Relaxed structures from a DFT study of the aqueous cleavage of the Ge-Si bond of GeH-Si at a corner of a ten-atom cage cut from silicon and capped with H, as on a (111) face, with Si elsewhere (a cluster model of SiGe) by HF; 3 further explicit waters

They can include metastable forms and fragments. Learned potentials proposed many of the starting structures.

The reactants' complex (1 F, 1 Ge, 23 H, 3 O and 9 Si atoms, singlet), relaxed in B3LYP-D4 in a continuum of water:
37
pbc="F F F"
Si -3.25 -1.953 0.554
Si -2.317 0.202 0.586
Si -1.964 0.952 -1.611
Si -0.594 -0.546 -2.791
Si -1.545 -2.692 -2.776
Si -1.827 -3.446 -0.569
Si 0.256 -3.531 0.511
Ge 1.222 -1.339 0.525
Si -0.259 0.124 1.708
Si 1.503 -0.632 -1.746
F 2.87 2.767 3.235
O 0.872 4.366 2.108
O 3.457 1.882 1.065
O 1.612 3.26 -0.306
H -3.475 -2.419 1.951
H -4.572 -1.92 -0.133
H -3.246 1.137 1.286
H -3.268 1.113 -2.311
H -1.3 2.288 -1.57
H -0.444 -0.077 -4.2
H -0.664 -3.632 -3.525
H -2.867 -2.663 -3.462
H -2.446 -4.804 -0.584
H 1.156 -4.481 -0.199
H 0.084 -4.02 1.907
H 2.602 -1.365 1.232
H 0.324 1.486 1.812
H -0.456 -0.398 3.089
H 2.161 0.701 -1.8
H 2.383 -1.603 -2.454
H 3.134 2.356 2.335
H 1.088 5.306 2.207
H 1.547 3.894 2.637
H 3.337 0.92 1.021
H 2.77 2.281 0.459
H 0.863 2.775 -0.686
H 1.25 3.713 0.495

The products' complex (1 F, 1 Ge, 23 H, 3 O and 9 Si atoms, singlet), relaxed in B3LYP-D4 in a continuum of water:
37
pbc="F F F"
Si 3.201 1.869 -1.111
Si 1.397 1.499 -2.568
Si -0.56 2.379 -1.619
Si -1.004 1.228 0.372
Si 0.743 1.631 1.881
Si 2.796 0.912 0.997
Si 2.853 -1.423 0.771
Ge 1.548 -2.215 -1.092
Si 1.12 -0.796 -2.993
Si -3.082 1.825 1.273
F -0.117 -2.556 -0.37
O -3.614 -2.072 1.626
O -2.867 -2.137 -1.091
O -0.951 -2.356 2.279
H 4.448 1.29 -1.685
H 3.401 3.337 -0.959
H 1.678 2.161 -3.876
H -1.695 2.235 -2.572
H -0.374 3.828 -1.335
H -1.002 -0.221 0.051
H 0.82 3.09 2.167
H 0.488 0.922 3.166
H 3.898 1.296 1.928
H 4.247 -1.861 0.49
H 2.365 -2.125 1.987
H 1.946 -3.645 -1.521
H -0.255 -1.106 -3.467
H 2.092 -1.232 -4.033
H -3.075 3.263 1.652
H -4.167 1.602 0.281
H -2.683 -2.123 1.953
H -3.384 1.019 2.487
H -3.976 -1.264 2.019
H -1.905 -2.231 -0.976
H -0.58 -2.387 1.375
H -0.551 -1.572 2.685
H -3.202 -2.064 -0.17
